Relaxed structures from a DFT study of an O vacancy holding one H in amorphous Ga-Zn oxide (Ga:Zn = 1:5)

They can include metastable forms and reference structures, such as a clean host or a free molecule. Learned potentials proposed many of the starting structures, and made any amorphous part.

A periodic cell (Ga12HO77Zn60, charge +1), relaxed in r2SCAN:
150
Lattice="12.428 0 0 0 12.428 0 0 0 12.428" pbc="T T T"
Zn 2.917 1.649 0.048
O 5.835 7.68 0.142
Zn 4.816 9.387 0.145
O 3.193 3.602 0.359
O 0.125 8.128 0.462
O 9.812 3.466 0.625
Zn 5.879 5.672 0.596
O 0.629 11.569 0.587
O 6.259 3.623 0.677
Zn 2.681 11.465 0.668
Zn 6.573 12.166 0.722
Zn 7.544 7.85 1.031
O 8.695 11.769 1.055
Zn 8.045 2.767 1.178
O 0.02 4.94 1.319
Zn 9.474 5.384 1.3
Zn 1.903 4.642 1.366
Zn 0.205 9.846 1.374
Ga 9.231 10.082 1.4
O 7.722 6.006 1.621
O 2.289 6.898 1.648
O 3.831 10.127 1.646
O 2.532 0.757 1.744
Zn 4.688 3.544 1.927
Zn 0.627 0.517 2.041
Zn 11.225 3.568 1.989
Zn 0.296 6.834 1.971
O 10.86 10.059 2.174
O 8.011 9.188 2.427
O 5.144 5.385 2.475
Zn 2.76 8.71 2.459
O 6.322 12.316 2.626
Zn 8.333 0.17 2.839
O 12.217 2.17 2.777
O 8.082 2.144 2.995
Zn 3.463 6.087 3.071
O 1.116 9.513 3.133
Zn 4.915 11.013 3.071
O 2.434 4.406 3.247
O 10.054 4.655 3.219
Zn 6.88 5.556 3.423
Zn 3.294 1.065 3.525
O 11.735 7.067 3.522
O 4.689 2.522 3.591
Ga 11.113 10.92 3.759
O 0.118 12.111 3.791
Zn 6.339 1.571 3.869
Zn 0.941 3.303 3.952
O 3.576 7.775 3.966
Zn 11.212 1.181 4.135
O 9.728 12.121 4.09
Ga 7.643 9.027 4.162
Zn 8.908 3.358 4.334
Zn 1.815 11.035 4.264
O 3.594 11.768 4.268
Ga 11.038 5.677 4.45
O 6.969 7.284 4.401
O 6 9.908 4.397
Zn 0.095 8.458 4.605
Zn 3.514 3.599 4.773
Zn 5.254 8.086 4.811
O 2.16 2.055 4.855
O 7.506 4.52 4.974
O 12.293 4.428 5.175
O 11.298 9.867 5.21
O 7.085 0.631 5.403
O 10.128 2.116 5.391
Zn 6.306 11.385 5.574
Zn 2.671 8.167 5.655
O 8.563 9.004 5.731
Zn 8.338 6.889 5.833
Zn 8.955 0.55 5.919
O 10.188 6.452 5.879
O 1.874 9.912 5.858
O 0.995 7.3 5.975
O 3.02 4.6 6.323
Zn 1.24 5.36 6.336
Zn 11.436 3.134 6.497
Ga 9.975 9.894 6.476
Zn 1.961 1.509 6.642
O 4.38 7.905 6.56
Zn 7.071 4.374 6.84
O 9.204 11.44 7.235
O 7.221 6.453 7.342
Zn 5.045 6.371 7.393
O 5.975 10.791 7.351
O 1.131 12.343 7.408
O 10.162 4.122 7.538
Ga 1.848 10.689 7.461
O 0.544 2.632 7.673
Zn 10.728 5.898 7.653
O 7.651 2.733 7.764
Zn 0.431 7.768 7.763
O 11.008 9.105 7.841
Zn 4.88 9.28 7.844
O 3.568 1.543 7.94
Zn 3.687 3.663 7.895
O 5.372 4.616 7.969
Zn 4.563 12.229 8.037
O 0.237 5.82 8.099
Zn 12.226 0.93 8.384
O 3.478 10.614 8.373
O 10.346 1.423 8.457
Ga 9.302 2.929 8.558
Zn 7.429 11.127 8.583
O 1.171 9.386 8.764
Zn 6.455 1.833 8.857
H 9.862 6.506 9.039
Ga 7.154 7.325 8.972
Zn 9.927 12.101 9.03
Zn 0.586 4.097 9.097
O 5.344 7.778 9.062
Zn 9.844 8.158 9.179
O 8.044 8.898 9.307
Ga 11.921 9.965 9.334
O 5.984 0.078 9.351
Zn 2.542 1.702 9.556
O 2.577 3.763 9.555
O 11.83 11.744 9.65
Zn 5.995 4.721 9.882
Zn 2.768 9.878 10.116
O 5.599 2.892 10.187
O 7.383 6.011 10.247
O 8.575 11.485 10.205
O 9.08 3.481 10.318
O 11.092 8.853 10.454
O 11.885 3.801 10.65
Zn 9.125 5.402 10.686
Zn 4.802 7.346 10.867
Zn 4.997 11.962 10.934
O 1.601 1.33 11.076
Zn 7.845 9.857 11.083
Ga 3.041 4.601 11.153
O 4.671 5.455 11.211
O 3.31 8.498 11.344
O 3.252 11.289 11.272
Zn 0.066 0.18 11.416
Ga 10.496 2.854 11.371
O 1.619 5.736 11.443
O 10.76 1.079 11.638
Zn 9.04 0.235 11.743
Ga 5.978 2.299 11.839
Zn 12.176 5.287 11.815
O 6.214 10.638 11.911
O 10.315 6.103 12.043
Zn 10.768 8.015 12.111
Zn 1.918 7.498 12.187
O 4.797 0.979 12.306
O 7.529 1.363 12.26
O 8.975 8.893 12.415

A periodic cell (Ga12HO77Zn60, charge +1), relaxed in HSE06:
150
Lattice="12.428 0 0 0 12.428 0 0 0 12.428" pbc="T T T"
Zn 2.902 1.667 0.047
O 5.84 7.698 0.119
Zn 4.802 9.399 0.131
O 3.169 3.62 0.359
O 0.111 8.136 0.494
O 9.813 3.465 0.631
Zn 5.888 5.686 0.594
O 0.623 11.559 0.594
O 6.259 3.625 0.671
Zn 2.671 11.466 0.664
Zn 6.584 12.169 0.721
Zn 7.555 7.859 0.995
O 8.698 11.77 1.053
Zn 8.043 2.762 1.168
O 0.013 4.969 1.331
Zn 9.472 5.387 1.29
Zn 1.898 4.681 1.376
Zn 0.188 9.852 1.409
Ga 9.235 10.088 1.393
O 7.726 6.022 1.61
O 2.285 6.896 1.646
O 3.818 10.117 1.64
O 2.519 0.761 1.733
Zn 4.684 3.556 1.917
Zn 0.619 0.518 2.041
Zn 11.229 3.586 1.992
Zn 0.288 6.859 2.005
O 10.842 10.064 2.196
O 8.011 9.186 2.4
O 5.146 5.392 2.462
Zn 2.749 8.709 2.473
O 6.318 12.315 2.618
Zn 8.329 0.173 2.834
O 12.205 2.177 2.777
O 8.083 2.143 2.984
Zn 3.471 6.092 3.059
Zn 4.903 11.015 3.057
O 10.061 4.68 3.219
O 1.109 9.503 3.152
O 2.43 4.418 3.254
Zn 6.88 5.571 3.419
Zn 3.286 1.067 3.513
O 4.678 2.52 3.567
O 11.801 7.07 3.603
Zn 6.332 1.582 3.847
Ga 11.105 10.925 3.773
O 0.105 12.112 3.785
Zn 0.943 3.299 3.948
O 3.592 7.773 3.961
Zn 11.185 1.182 4.115
Ga 7.635 9.028 4.127
O 9.721 12.13 4.09
Zn 8.903 3.374 4.313
Zn 1.806 11.033 4.259
O 3.583 11.77 4.253
O 6.98 7.292 4.403
O 6.006 9.915 4.373
Ga 11.041 5.679 4.463
Zn 0.097 8.479 4.713
Zn 3.507 3.583 4.763
Zn 5.263 8.105 4.806
O 2.152 2.047 4.852
O 7.467 4.487 4.953
O 12.291 4.42 5.179
O 11.272 9.898 5.237
O 7.047 0.646 5.391
O 10.125 2.137 5.384
Zn 2.694 8.158 5.643
Zn 6.298 11.386 5.565
O 8.553 9.042 5.694
O 1.865 9.892 5.842
Zn 8.911 0.616 5.91
O 10.169 6.423 5.888
Zn 8.343 6.956 5.86
O 1.043 7.291 6.063
O 3.026 4.577 6.32
Zn 1.249 5.334 6.317
Zn 11.447 3.123 6.504
Ga 9.916 9.975 6.468
Zn 1.961 1.492 6.642
O 4.4 7.905 6.553
Zn 7.079 4.364 6.827
O 9.115 11.508 7.216
O 5.95 10.801 7.34
Zn 5.085 6.38 7.396
O 7.231 6.461 7.353
Ga 1.841 10.66 7.444
O 1.129 12.309 7.396
O 10.241 4.107 7.606
O 0.557 2.594 7.686
Zn 10.758 5.901 7.65
O 7.687 2.73 7.762
Zn 4.888 9.275 7.842
O 3.565 1.536 7.931
Zn 3.692 3.665 7.896
Zn 0.692 7.632 7.935
O 10.857 9.258 7.88
O 5.384 4.61 7.958
Zn 4.546 12.218 8.03
O 0.268 5.768 8.131
Zn 12.23 0.889 8.379
O 3.462 10.594 8.364
O 10.362 1.402 8.463
Ga 9.332 2.912 8.567
Zn 7.412 11.197 8.556
O 1.168 9.357 8.746
Zn 6.462 1.856 8.851
H 9.829 6.505 9.008
Ga 7.155 7.309 8.996
Zn 9.934 12.075 9.01
Zn 0.578 4.043 9.12
O 5.344 7.766 9.06
Zn 9.834 8.172 9.166
O 5.971 0.096 9.33
O 8.031 8.874 9.342
Ga 11.904 9.929 9.307
Zn 2.545 1.716 9.551
O 2.589 3.76 9.565
O 11.827 11.697 9.662
Zn 5.977 4.725 9.879
Zn 2.779 9.886 10.117
O 5.619 2.894 10.189
O 8.571 11.493 10.192
O 9.102 3.459 10.322
O 7.384 5.991 10.252
O 11.237 8.673 10.384
O 11.904 3.777 10.692
Zn 9.133 5.382 10.665
Zn 4.784 7.343 10.866
Zn 5.01 11.982 10.94
O 1.606 1.302 11.063
Zn 7.832 9.871 11.071
Ga 3.028 4.612 11.158
O 4.659 5.455 11.207
O 3.289 8.488 11.333
O 3.276 11.276 11.28
Zn 0.063 0.162 11.416
Ga 10.504 2.842 11.388
O 1.609 5.748 11.427
O 10.76 1.07 11.646
Zn 9.037 0.234 11.737
Ga 5.978 2.305 11.841
Zn 12.17 5.29 11.824
O 6.211 10.65 11.911
O 10.306 6.099 12.035
Zn 10.778 8.011 12.086
Zn 1.889 7.503 12.192
O 4.785 1.002 12.293
O 7.521 1.361 12.256
O 9.005 8.921 12.393

A periodic cell (Ga12HO77Zn60, charge -1), relaxed in r2SCAN:
150
Lattice="12.428 0 0 0 12.428 0 0 0 12.428" pbc="T T T"
Zn 4.708 9.462 0.012
Zn 3.011 1.644 0.108
O 5.756 7.724 0.143
O 3.182 3.598 0.383
O 0.069 8.104 0.5
O 9.775 3.533 0.632
O 6.299 3.637 0.63
Zn 5.902 5.707 0.557
Zn 2.653 11.449 0.675
O 0.644 11.533 0.676
Zn 6.741 12.144 0.716
Zn 7.476 7.941 0.984
Zn 8.061 2.764 1.208
O 8.782 11.788 1.19
Zn 1.864 4.685 1.339
O 12.39 4.932 1.342
Zn 9.443 5.425 1.289
Zn 0.203 9.802 1.442
Ga 9.265 10.069 1.44
O 7.701 6.085 1.611
O 2.237 6.887 1.679
O 3.774 10.068 1.653
O 2.537 0.723 1.774
Zn 4.68 3.585 1.82
Zn 11.201 3.512 1.98
Zn 0.237 6.827 2.005
Zn 0.615 0.49 2.127
O 10.877 10.006 2.264
O 5.132 5.405 2.431
O 8.02 9.183 2.447
Zn 2.733 8.671 2.522
O 6.332 12.34 2.595
O 12.133 2.115 2.851
Zn 4.974 10.959 2.881
Zn 8.326 0.131 2.973
O 8.117 2.128 3.012
Zn 3.444 6.05 3.074
O 2.386 4.386 3.228
O 10.034 4.653 3.164
O 1.113 9.516 3.215
Zn 6.845 5.624 3.423
Zn 3.342 1.033 3.517
O 4.654 2.54 3.455
O 11.747 7.081 3.597
Zn 6.327 1.684 3.789
Ga 11.167 10.898 3.835
Zn 0.945 3.229 3.949
O 0.169 12.096 3.886
O 3.553 7.712 4.003
O 9.766 12.084 4.146
Zn 11.07 1.165 4.215
Ga 7.598 9.078 4.183
Zn 8.886 3.432 4.31
O 5.945 9.912 4.302
Zn 1.894 11.033 4.325
O 3.776 11.761 4.301
Ga 11.043 5.624 4.406
O 6.967 7.309 4.457
Zn 3.543 3.562 4.702
Zn 0.084 8.467 4.731
O 2.192 1.993 4.84
Zn 5.224 8.131 4.828
O 7.337 4.408 4.906
O 12.302 4.379 5.145
O 11.259 9.892 5.35
O 6.753 0.743 5.398
Zn 5.657 11.594 5.35
O 10.013 2.203 5.459
Zn 2.672 8.061 5.735
O 8.556 9.062 5.739
O 10.033 6.147 5.806
Zn 8.354 7.001 5.911
O 2.018 9.882 5.861
O 0.976 7.274 6.046
Zn 8.51 0.994 6.183
O 3.099 4.518 6.258
Zn 1.333 5.298 6.283
Zn 11.438 3.164 6.517
Ga 9.801 10.201 6.467
Zn 1.904 1.431 6.626
O 4.401 7.854 6.575
Zn 7.07 4.346 6.795
O 5.622 10.82 7.103
O 8.767 11.674 7.119
O 1.059 12.245 7.323
O 7.279 6.459 7.414
Zn 5.191 6.385 7.459
Ga 1.798 10.606 7.48
O 7.821 2.588 7.623
Zn 10.89 5.96 7.57
O 0.507 2.485 7.67
O 10.379 4.152 7.792
O 3.525 1.497 7.926
Zn 3.706 3.631 7.867
O 5.429 4.548 7.928
Zn 0.308 7.534 7.903
Zn 4.81 9.24 7.902
O 0.548 5.54 8.048
Zn 4.483 12.202 8.005
O 10.511 9.979 8.165
Zn 7.221 10.948 8.227
Zn 12.193 0.807 8.425
O 3.397 10.589 8.479
O 10.312 1.303 8.559
Ga 9.403 2.89 8.609
O 1.073 9.364 8.735
Zn 6.605 1.705 8.789
Zn 10.43 7.954 8.833
Zn 9.761 11.908 8.92
Ga 7.318 7.456 9.036
O 5.361 7.698 9.043
Zn 0.579 3.944 9.093
O 7.554 9.291 9.205
O 6.037 12.39 9.243
H 9.089 7.191 9.387
Ga 11.916 10.089 9.431
Zn 2.579 1.648 9.579
O 2.649 3.675 9.574
Zn 5.991 4.726 9.845
O 12.016 11.837 9.833
O 5.871 2.849 10.099
Zn 2.697 9.819 10.139
O 9.096 3.492 10.341
O 7.269 6.065 10.345
O 11.286 8.733 10.405
O 8.814 11.557 10.477
O 11.956 3.733 10.706
Zn 9.014 5.439 10.718
Zn 4.82 7.314 10.84
Zn 5.112 11.937 10.913
Zn 7.886 9.973 11.002
O 1.753 1.216 11.142
Ga 3.03 4.568 11.154
O 4.661 5.404 11.199
O 3.229 8.37 11.273
Ga 10.509 2.883 11.42
O 3.464 11.053 11.408
Zn 0.125 0.227 11.525
O 1.61 5.663 11.55
Ga 6.101 2.291 11.79
Zn 12.135 5.283 11.816
Zn 9.264 0.259 11.904
O 10.92 1.205 11.965
O 10.297 6.106 12.008
Zn 10.716 8.037 12.041
O 6.265 10.657 11.979
O 4.843 1.023 12.18
Zn 1.854 7.478 12.211
O 7.62 1.355 12.303
O 8.973 8.936 12.412

A periodic cell (Ga12HO77Zn60, charge -1), relaxed in HSE06:
150
Lattice="12.428 0 0 0 12.428 0 0 0 12.428" pbc="T T T"
O 8.979 8.934 0.002
Zn 4.706 9.467 0.022
Zn 2.996 1.654 0.115
O 5.753 7.73 0.153
O 3.177 3.606 0.387
O 0.08 8.121 0.496
O 9.772 3.527 0.631
O 6.292 3.633 0.642
Zn 5.907 5.714 0.571
Zn 2.649 11.45 0.68
O 0.638 11.542 0.676
Zn 6.753 12.128 0.715
Zn 7.476 7.942 0.993
Zn 8.057 2.761 1.202
O 8.793 11.778 1.162
Zn 1.869 4.694 1.349
Zn 9.431 5.421 1.259
O 12.397 4.927 1.35
Zn 0.194 9.814 1.449
Ga 9.265 10.066 1.45
O 7.7 6.089 1.62
O 2.234 6.885 1.682
O 3.773 10.071 1.661
O 2.538 0.723 1.779
Zn 4.68 3.587 1.836
Zn 11.194 3.517 1.98
Zn 0.232 6.83 1.994
Zn 0.621 0.491 2.137
O 10.871 10.007 2.271
O 5.131 5.404 2.439
Zn 2.73 8.672 2.524
O 8.017 9.193 2.455
O 6.34 12.321 2.59
O 12.129 2.118 2.849
Zn 8.34 0.138 2.94
Zn 4.968 10.957 2.906
O 8.111 2.124 3.005
Zn 3.446 6.059 3.07
O 2.392 4.39 3.236
O 10.025 4.644 3.161
O 1.11 9.509 3.22
Zn 6.846 5.627 3.429
Zn 3.341 1.028 3.527
O 4.656 2.529 3.461
O 11.73 7.068 3.582
Zn 6.326 1.657 3.783
Ga 11.17 10.902 3.833
Zn 0.944 3.231 3.948
O 0.17 12.091 3.884
O 3.562 7.72 3.996
O 9.771 12.084 4.119
Zn 11.059 1.164 4.203
Ga 7.601 9.071 4.186
Zn 8.877 3.427 4.308
O 5.957 9.91 4.318
Zn 1.887 11.024 4.342
O 3.774 11.758 4.313
Ga 11.031 5.616 4.394
O 6.965 7.312 4.463
Zn 3.532 3.548 4.704
Zn 0.052 8.449 4.72
O 2.182 1.99 4.843
Zn 5.226 8.134 4.83
O 7.332 4.406 4.914
O 12.294 4.381 5.138
O 11.251 9.893 5.339
O 6.751 0.745 5.405
Zn 5.694 11.576 5.38
O 10.011 2.197 5.455
Zn 2.668 8.078 5.712
O 8.571 9.057 5.727
O 10.018 6.139 5.787
Zn 8.348 7.008 5.921
O 2.026 9.893 5.887
O 0.985 7.274 6.024
Zn 8.508 0.985 6.196
O 3.098 4.508 6.264
Zn 1.332 5.298 6.281
Zn 11.434 3.166 6.515
Ga 9.802 10.2 6.463
Zn 1.91 1.442 6.64
O 4.39 7.846 6.569
Zn 7.053 4.32 6.798
O 5.657 10.805 7.137
O 8.755 11.655 7.11
O 1.056 12.252 7.322
O 7.276 6.471 7.43
Zn 10.897 5.96 7.534
Zn 5.185 6.394 7.466
Ga 1.792 10.621 7.497
O 7.819 2.584 7.638
O 0.509 2.49 7.676
O 10.382 4.155 7.785
O 3.531 1.497 7.934
Zn 3.708 3.637 7.877
O 5.429 4.561 7.943
Zn 0.308 7.549 7.873
Zn 4.766 9.248 7.872
O 0.541 5.549 8.041
Zn 4.498 12.197 8.024
O 10.538 10.034 8.148
Zn 7.25 10.909 8.28
Zn 12.185 0.812 8.416
O 10.303 1.307 8.523
O 3.393 10.601 8.478
Ga 9.408 2.898 8.599
Zn 6.62 1.696 8.824
Zn 10.439 7.973 8.84
O 1.081 9.393 8.767
Zn 9.786 11.906 8.901
Ga 7.248 7.436 9.047
Zn 0.568 3.958 9.09
O 5.337 7.738 9.051
O 7.713 9.2 9.209
O 6.034 12.383 9.256
H 9.263 6.872 9.354
Ga 11.915 10.101 9.43
Zn 2.575 1.672 9.585
O 2.65 3.686 9.583
O 12.004 11.846 9.834
Zn 6.002 4.731 9.866
O 5.897 2.857 10.118
Zn 2.696 9.83 10.148
O 9.107 3.536 10.314
O 7.251 6.105 10.367
O 11.215 8.792 10.414
O 8.74 11.583 10.41
Zn 9.084 5.523 10.579
O 11.95 3.737 10.709
Zn 4.808 7.311 10.855
Zn 5.117 11.937 10.934
Zn 7.922 9.961 11.011
O 1.75 1.213 11.143
Ga 3.027 4.572 11.163
O 4.653 5.404 11.2
O 3.228 8.377 11.28
Ga 10.488 2.907 11.409
O 3.466 11.053 11.417
Zn 0.109 0.245 11.524
O 1.609 5.664 11.549
Ga 6.089 2.294 11.806
Zn 12.136 5.272 11.829
Zn 9.232 0.255 11.858
O 10.88 1.213 11.908
O 10.306 6.108 12.017
Zn 10.726 8.027 12.044
O 6.276 10.645 11.971
O 4.827 1.035 12.174
Zn 1.858 7.47 12.213
O 7.603 1.351 12.305

A periodic cell (Ga12HO77Zn60, charge +1), relaxed in r2SCAN:
150
Lattice="12.428 0 0 0 12.428 0 0 0 12.428" pbc="T T T"
O 8.957 8.867 0.019
Zn 2.901 1.667 0.068
Zn 4.777 9.397 0.127
O 5.783 7.667 0.154
O 3.19 3.62 0.393
O 0.109 8.146 0.459
O 9.778 3.511 0.609
Zn 5.862 5.666 0.586
O 0.594 11.597 0.612
O 6.254 3.619 0.687
Zn 2.645 11.484 0.682
Zn 6.606 12.133 0.729
Zn 9.284 5.407 0.838
Zn 7.482 7.884 1.027
O 8.713 11.759 1.066
Zn 8.041 2.742 1.192
O 0.004 4.961 1.305
Zn 1.877 4.641 1.394
Zn 0.189 9.862 1.387
Ga 9.233 10.065 1.417
O 7.715 6.022 1.604
O 3.808 10.138 1.648
O 2.259 6.905 1.66
O 2.512 0.781 1.768
Zn 4.69 3.551 1.944
Zn 0.594 0.571 2.042
Zn 11.137 3.694 2.048
Zn 0.244 6.845 1.969
O 10.85 10.034 2.213
O 7.961 9.212 2.425
O 5.15 5.398 2.481
Zn 2.743 8.718 2.457
O 6.314 12.306 2.626
O 12.169 2.223 2.773
Zn 8.33 0.138 2.857
O 8.102 2.106 2.993
Zn 3.461 6.104 3.043
O 1.109 9.527 3.146
Zn 4.897 11.012 3.068
O 2.433 4.425 3.283
O 10.071 4.596 3.417
Zn 6.906 5.536 3.411
Zn 3.296 1.088 3.541
O 4.691 2.537 3.61
O 11.771 7.033 3.576
Ga 11.123 10.932 3.777
O 0.115 12.142 3.795
Zn 6.347 1.581 3.858
Zn 0.926 3.296 3.952
O 3.594 7.786 3.957
Zn 11.185 1.206 4.132
O 9.724 12.113 4.112
Ga 7.616 9.049 4.157
Zn 1.808 11.057 4.266
O 3.594 11.789 4.277
Zn 8.932 3.306 4.358
O 7.027 7.255 4.445
O 5.962 9.879 4.409
Ga 11.083 5.658 4.547
Zn 0.097 8.453 4.625
Zn 3.514 3.639 4.795
Zn 5.273 8.034 4.815
O 2.194 2.11 4.902
O 7.36 4.332 4.899
O 12.371 4.415 5.244
O 11.324 9.883 5.23
O 7.063 0.615 5.399
O 10.131 2.08 5.452
Zn 2.673 8.21 5.627
Zn 6.254 11.383 5.58
O 8.583 9.051 5.701
Zn 8.498 7.01 5.775
Zn 8.933 0.536 5.95
O 1.885 9.938 5.862
O 10.291 6.485 5.982
O 1.027 7.313 6.01
O 3.152 4.695 6.418
Zn 1.257 5.377 6.399
Zn 11.435 3.163 6.53
Ga 9.999 9.909 6.493
Zn 1.941 1.476 6.65
O 4.37 7.793 6.552
Zn 6.887 3.976 6.656
Zn 4.555 6.046 7.139
O 5.95 10.712 7.332
O 9.191 11.425 7.259
O 7.52 6.482 7.421
O 1.129 12.33 7.436
O 10.065 4.163 7.457
Ga 1.816 10.66 7.49
O 0.554 2.623 7.691
O 7.659 2.569 7.746
Zn 0.3 7.762 7.745
H 8.165 5.855 7.786
O 11.022 9.1 7.841
Zn 4.84 9.2 7.834
O 5.459 4.569 7.895
Zn 10.658 5.92 7.879
O 3.567 1.484 7.964
Zn 3.805 3.502 7.984
Zn 4.566 12.144 8.05
O 0.257 5.783 8.118
Zn 12.227 0.93 8.412
O 3.458 10.553 8.378
O 10.356 1.436 8.455
Ga 9.303 2.926 8.521
Zn 7.451 10.961 8.566
O 1.124 9.394 8.805
Zn 6.53 1.684 8.927
Ga 7.093 7.421 9.049
Zn 9.898 12.129 9.05
Zn 0.635 4.089 9.113
O 5.309 7.784 9.085
Zn 9.899 7.955 9.152
O 8.053 8.966 9.272
Ga 11.866 9.986 9.348
O 5.973 12.392 9.365
Zn 2.519 1.634 9.575
O 2.632 3.713 9.575
O 11.81 11.773 9.665
Zn 6.106 4.719 9.865
O 5.705 2.888 10.15
Zn 2.721 9.861 10.129
O 9.137 3.609 10.234
Zn 9.391 5.623 10.168
O 7.448 6.035 10.2
O 8.558 11.525 10.228
O 10.921 8.976 10.46
O 11.955 3.752 10.666
Zn 4.754 7.32 10.871
Zn 4.996 11.926 10.969
O 1.592 1.301 11.104
Zn 7.91 9.874 11.09
Ga 3.068 4.588 11.165
O 4.715 5.415 11.176
Ga 10.476 2.915 11.339
O 3.252 11.246 11.304
Zn 0.017 0.206 11.437
O 1.652 5.73 11.428
O 3.283 8.481 11.351
O 10.731 1.139 11.644
Zn 9.047 0.247 11.76
Ga 5.971 2.306 11.838
Zn 12.208 5.28 11.786
O 10.375 6.12 11.858
O 6.23 10.614 11.94
Zn 10.769 8.028 12.071
Zn 1.896 7.49 12.201
O 4.762 1.006 12.261
O 7.512 1.354 12.272

A periodic cell (Ga12HO77Zn60, charge +1), relaxed in HSE06:
150
Lattice="12.428 0 0 0 12.428 0 0 0 12.428" pbc="T T T"
O 8.962 8.881 0.023
Zn 2.898 1.675 0.069
Zn 4.764 9.411 0.116
O 5.784 7.679 0.15
O 3.184 3.626 0.387
O 0.105 8.148 0.46
O 9.78 3.503 0.606
Zn 5.869 5.677 0.591
O 0.596 11.587 0.609
O 6.256 3.619 0.693
Zn 2.648 11.481 0.685
Zn 6.616 12.136 0.738
Zn 9.302 5.4 0.873
Zn 7.485 7.889 1.022
O 8.72 11.758 1.075
Zn 8.041 2.738 1.193
O 0.005 4.955 1.307
Zn 1.885 4.666 1.39
Zn 0.177 9.86 1.395
Ga 9.231 10.065 1.423
O 7.719 6.03 1.603
O 2.256 6.897 1.657
O 3.804 10.126 1.654
O 2.511 0.78 1.761
Zn 4.694 3.556 1.948
Zn 0.601 0.558 2.043
Zn 11.148 3.673 2.038
Zn 0.238 6.842 1.961
O 10.842 10.039 2.219
O 7.971 9.205 2.43
O 5.151 5.399 2.479
Zn 2.74 8.71 2.465
O 6.314 12.298 2.63
O 12.175 2.214 2.774
Zn 8.331 0.14 2.863
O 8.099 2.104 2.993
Zn 3.466 6.109 3.038
O 1.105 9.514 3.149
Zn 4.892 11.007 3.07
O 2.437 4.429 3.28
O 10.071 4.593 3.39
Zn 6.904 5.547 3.412
Zn 3.293 1.088 3.538
O 4.693 2.531 3.609
O 11.762 7.023 3.567
Ga 11.123 10.928 3.781
O 0.112 12.132 3.79
Zn 6.347 1.568 3.858
Zn 0.931 3.298 3.945
O 3.597 7.782 3.96
Zn 11.181 1.195 4.119
O 9.731 12.109 4.11
Ga 7.618 9.037 4.154
Zn 8.928 3.312 4.35
Zn 1.803 11.045 4.274
O 3.584 11.787 4.265
O 5.978 9.882 4.407
Ga 11.073 5.65 4.527
O 7.016 7.261 4.452
Zn 0.079 8.441 4.618
Zn 3.505 3.629 4.786
Zn 5.268 8.057 4.824
O 2.189 2.109 4.901
O 7.368 4.348 4.906
O 12.364 4.417 5.229
O 11.321 9.881 5.229
O 7.075 0.606 5.394
O 10.138 2.082 5.438
Zn 2.673 8.215 5.624
Zn 6.274 11.373 5.591
O 8.594 9.047 5.686
Zn 8.486 7.011 5.784
Zn 8.944 0.537 5.946
O 1.898 9.942 5.874
O 10.274 6.46 5.96
O 1.028 7.321 6.006
O 3.145 4.696 6.412
Zn 1.244 5.384 6.384
Zn 11.434 3.164 6.522
Ga 10 9.905 6.49
O 4.367 7.798 6.555
Zn 1.94 1.48 6.655
Zn 6.91 4.003 6.674
Zn 4.524 6.044 7.129
O 5.943 10.712 7.336
O 9.191 11.413 7.254
O 7.54 6.478 7.444
O 1.126 12.325 7.425
O 10.082 4.152 7.473
Ga 1.816 10.664 7.494
O 0.552 2.619 7.695
Zn 0.323 7.766 7.749
O 7.66 2.581 7.756
H 8.218 5.901 7.822
O 11.023 9.101 7.838
Zn 4.833 9.201 7.841
O 5.45 4.58 7.889
Zn 10.671 5.914 7.856
O 3.567 1.494 7.957
Zn 3.799 3.511 7.979
O 0.266 5.789 8.114
Zn 4.562 12.143 8.056
Zn 12.212 0.918 8.387
O 10.343 1.421 8.431
O 3.451 10.557 8.383
Ga 9.309 2.918 8.519
Zn 7.449 10.959 8.566
O 1.123 9.399 8.802
Zn 6.528 1.702 8.94
Zn 9.9 12.118 9.045
Zn 0.625 4.092 9.112
Ga 7.09 7.422 9.06
O 5.314 7.791 9.092
Zn 9.888 7.971 9.152
O 8.039 8.97 9.281
Ga 11.866 9.979 9.339
O 5.969 12.404 9.356
Zn 2.514 1.664 9.569
O 2.633 3.724 9.577
O 11.808 11.761 9.653
Zn 6.082 4.732 9.859
Zn 2.729 9.862 10.134
O 5.716 2.898 10.166
O 9.143 3.589 10.232
Zn 9.372 5.605 10.193
O 7.437 6.038 10.207
O 8.556 11.534 10.227
O 10.934 8.973 10.454
O 11.95 3.748 10.669
Zn 4.753 7.322 10.877
Zn 5.015 11.938 10.978
O 1.605 1.277 11.096
Zn 7.911 9.885 11.095
Ga 3.063 4.593 11.168
O 4.703 5.419 11.178
Ga 10.476 2.909 11.34
O 3.272 8.469 11.346
O 3.288 11.219 11.325
Zn 0.019 0.198 11.431
O 1.644 5.724 11.428
O 10.731 1.136 11.634
Zn 9.046 0.246 11.768
Ga 5.973 2.313 11.848
Zn 12.199 5.27 11.793
O 10.368 6.12 11.872
O 6.236 10.623 11.949
Zn 10.767 8.025 12.061
Zn 1.884 7.483 12.196
O 4.761 1.021 12.256
O 7.508 1.353 12.277
